Relaxed crystal structures

LaPt2AlSn (P4/nmm), relaxed in r2SCAN:
{"group": "P4/nmm", "origin": 2, "cell": {"a": 4.456, "c": 10.665}, "sites": [["La", "2c", 0.25, 0.25, 0.2584], ["Pt", "2a", 0.75, 0.25, 0], ["Pt", "2c", 0.25, 0.25, 0.6157], ["Al", "2b", 0.75, 0.25, 0.5], ["Sn", "2c", 0.25, 0.25, 0.8631]]}

LaPt2SnSi (P4/nmm), relaxed in r2SCAN:
{"group": "P4/nmm", "origin": 2, "cell": {"a": 4.379, "c": 10.595}, "sites": [["La", "2c", 0.25, 0.25, 0.2333], ["Pt", "2a", 0.75, 0.25, 0], ["Pt", "2c", 0.25, 0.25, 0.6608], ["Sn", "2b", 0.75, 0.25, 0.5], ["Si", "2c", 0.25, 0.25, 0.8853]]}

YPt2SnSi (P4/nmm), relaxed in r2SCAN:
{"group": "P4/nmm", "origin": 2, "cell": {"a": 4.221, "c": 10.765}, "sites": [["Y", "2c", 0.25, 0.25, 0.2269], ["Pt", "2a", 0.75, 0.25, 0], ["Pt", "2c", 0.25, 0.25, 0.6646], ["Sn", "2b", 0.75, 0.25, 0.5], ["Si", "2c", 0.25, 0.25, 0.88]]}

CePt2Sn2 (P4/nmm), relaxed in r2SCAN:
{"group": "P4/nmm", "origin": 2, "cell": {"a": 4.627, "c": 10.515}, "sites": [["Ce", "2c", 0.25, 0.25, 0.2437], ["Pt", "2a", 0.75, 0.25, 0], ["Pt", "2c", 0.25, 0.25, 0.627], ["Sn", "2b", 0.75, 0.25, 0.5], ["Sn", "2c", 0.25, 0.25, 0.8739]]}

YRhPtSnSi (P4/nmm), relaxed in r2SCAN:
{"group": "P4/nmm", "origin": 2, "cell": {"a": 4.136, "c": 10.917}, "sites": [["Y", "2c", 0.25, 0.25, 0.2267], ["Rh", "2a", 0.75, 0.25, 0], ["Pt", "2c", 0.25, 0.25, 0.6714], ["Sn", "2b", 0.75, 0.25, 0.5], ["Si", "2c", 0.25, 0.25, 0.8857]]}

LuRhPtSnSi (P4/nmm), relaxed in r2SCAN:
{"group": "P4/nmm", "origin": 2, "cell": {"a": 4.087, "c": 10.96}, "sites": [["Lu", "2c", 0.25, 0.25, 0.2225], ["Rh", "2a", 0.75, 0.25, 0], ["Pt", "2c", 0.25, 0.25, 0.673], ["Sn", "2b", 0.75, 0.25, 0.5], ["Si", "2c", 0.25, 0.25, 0.8845]]}

YIrPtSnSi (P4/nmm), relaxed in r2SCAN:
{"group": "P4/nmm", "origin": 2, "cell": {"a": 4.132, "c": 10.95}, "sites": [["Y", "2c", 0.25, 0.25, 0.2264], ["Ir", "2a", 0.75, 0.25, 0], ["Pt", "2c", 0.25, 0.25, 0.6713], ["Sn", "2b", 0.75, 0.25, 0.5], ["Si", "2c", 0.25, 0.25, 0.8842]]}

YNiPtSnSi (P4/nmm), relaxed in r2SCAN:
{"group": "P4/nmm", "origin": 2, "cell": {"a": 4.136, "c": 10.572}, "sites": [["Y", "2c", 0.25, 0.25, 0.2136], ["Ni", "2a", 0.75, 0.25, 0], ["Pt", "2c", 0.25, 0.25, 0.6728], ["Sn", "2b", 0.75, 0.25, 0.5], ["Si", "2c", 0.25, 0.25, 0.8964]]}

YRh2SnSi (P4/nmm), relaxed in r2SCAN:
{"group": "P4/nmm", "origin": 2, "cell": {"a": 4.162, "c": 10.554}, "sites": [["Y", "2c", 0.25, 0.25, 0.2333], ["Rh", "2a", 0.75, 0.25, 0], ["Rh", "2c", 0.25, 0.25, 0.6647], ["Sn", "2b", 0.75, 0.25, 0.5], ["Si", "2c", 0.25, 0.25, 0.8829]]}
